Relaxed point defects in KSnBr3 (Pnma)

Each is one defect in a periodic cell, named by the atoms that it adds and removes. Nearby atoms may have rearranged, and its site needn't be the most stable one. Unless it was free, the lattice is the bulk crystal's, which may come from another functional.

One interstitial H atom (Br36HK12Sn12, charge +1), loosely relaxed in r2SCAN:
61
Lattice="-8.2512 0 7.6419 0 -11.1677 7.6419 8.2512 11.1677 7.6419" pbc="T T T"
K 0.726 2.831 3.582
K -0.712 -2.817 4.123
Br 1.612 -0.677 5.215
Br -2.526 -0.569 6.172
Br -2.535 -4.942 6.254
Br -0.279 -8.432 6.724
Br -0.185 2.831 6.787
K -4.819 -2.701 7.299
Sn 0.011 -11.107 7.647
Sn -0.006 -0.047 7.613
Sn 0.014 -5.607 7.651
K -3.396 2.799 7.836
K 4.745 2.817 8.426
Br 0.248 -2.817 8.487
Br 2.533 -6.243 9.1
Br 2.514 0.513 9.074
Br -5.733 0.724 9.11
Br 2.477 5.097 9.085
Br -1.583 -10.456 10.019
Br -1.599 -6.247 10.013
Br -1.615 0.629 10.004
Br -1.618 4.901 10.006
Br 6.666 5 10.086
Br 4.456 -2.85 10.482
Br -3.839 -2.744 10.457
Br 4.442 8.392 10.578
K 0.751 2.772 10.926
Sn -4.177 -5.624 11.397
Sn -4.09 -0.126 11.434
Sn 4.101 -0.041 11.52
Sn 4.116 5.669 11.508
K -0.713 -2.922 11.659
Br 3.798 2.763 12.245
Br -4.428 -8.34 12.326
Br -6.653 -4.965 12.85
Br -4.148 2.785 12.758
Br 1.617 -4.967 12.87
Br 1.561 -0.757 12.891
Br 1.599 6.378 12.915
H -2.389 2.794 13.214
Br -2.565 -5.042 13.809
Br -2.483 -0.901 13.807
Br -0.898 2.807 13.807
Br -2.477 6.475 13.823
Br 5.708 -0.584 13.916
K -4.873 -2.892 14.983
K 3.389 -2.764 15.075
Sn -0.042 -5.593 15.225
Sn -0.059 -0.102 15.245
Sn -0.018 5.718 15.285
K 4.826 2.757 15.456
Br 0.246 -2.675 16.178
Br 0.346 8.275 16.234
Br 2.492 0.637 16.642
Br 2.473 4.843 16.649
Br -1.604 0.59 17.727
K 0.705 2.767 18.838
Sn 4.117 0.04 19.041
Sn -4.066 -5.474 19.097
K -0.696 -2.644 19.364
Br 1.62 -0.561 20.508

One interstitial H atom (Br36HK12Sn12, charge -1), relaxed in r2SCAN:
61
Lattice="-8.2512 0 7.6419 0 -11.1677 7.6419 8.2512 11.1677 7.6419" pbc="T T T"
K 0.898 2.839 3.7
K -0.713 -2.97 4.13
Br 1.509 -0.736 5.254
Br -2.597 -0.644 6.173
Br -2.71 -4.857 6.264
Br 5.699 6.367 6.29
Br -0.205 2.82 6.78
K -4.93 -2.65 7.474
Sn 0.219 -10.174 7.631
Sn 0.232 -6.438 7.637
Sn 0.083 -0.194 7.672
Sn 0.078 5.56 7.681
K -3.238 2.7 7.966
K 4.869 2.796 8.054
H 0.663 -8.322 8.201
Br 0.254 -2.871 8.428
Br 2.494 0.538 8.974
Br 2.464 4.888 9.014
Br -5.529 0.621 9.144
Br -1.438 -10.199 9.813
Br -1.38 -6.363 9.873
Br -1.559 4.857 10.123
Br 6.677 5.064 10.113
Br -1.599 0.488 10.207
Br -3.802 -2.847 10.59
Br 4.469 -2.808 10.616
Br 4.465 8.435 10.576
K 0.631 2.669 11.216
Sn -4.128 -11.142 11.498
Sn -4.122 -5.62 11.528
K -0.678 -2.858 11.612
Sn -4.045 -0.068 11.604
Sn 4.131 -0.018 11.62
Sn -4.005 5.591 11.553
Sn 4.097 5.679 11.642
Br 3.605 2.813 12.396
Br -4.268 2.757 12.496
Br -4.728 -8.374 12.644
Br 1.814 10.504 12.738
Br -6.435 -4.882 12.753
Br 1.607 -0.757 12.844
Br 1.608 -4.947 12.889
Br 1.578 6.417 12.895
Br 7.173 2.855 13.454
Br -2.562 -4.95 13.821
Br 5.578 -0.625 13.898
Br -2.55 -0.838 13.958
Br -0.304 2.701 14.461
K -4.881 -2.937 15.122
K 3.363 -2.763 15.099
Sn -0.018 -0.04 15.311
Sn -0.009 5.802 15.365
K 4.645 2.859 15.508
Br 0.191 8.424 16.167
Br 0.358 -2.822 16.389
Br 2.513 0.625 16.622
Br -5.467 -6.2 16.709
Br 2.513 5.071 16.655
Br -1.536 0.625 17.713
K 0.78 2.843 18.438
K -0.724 -2.581 19.505
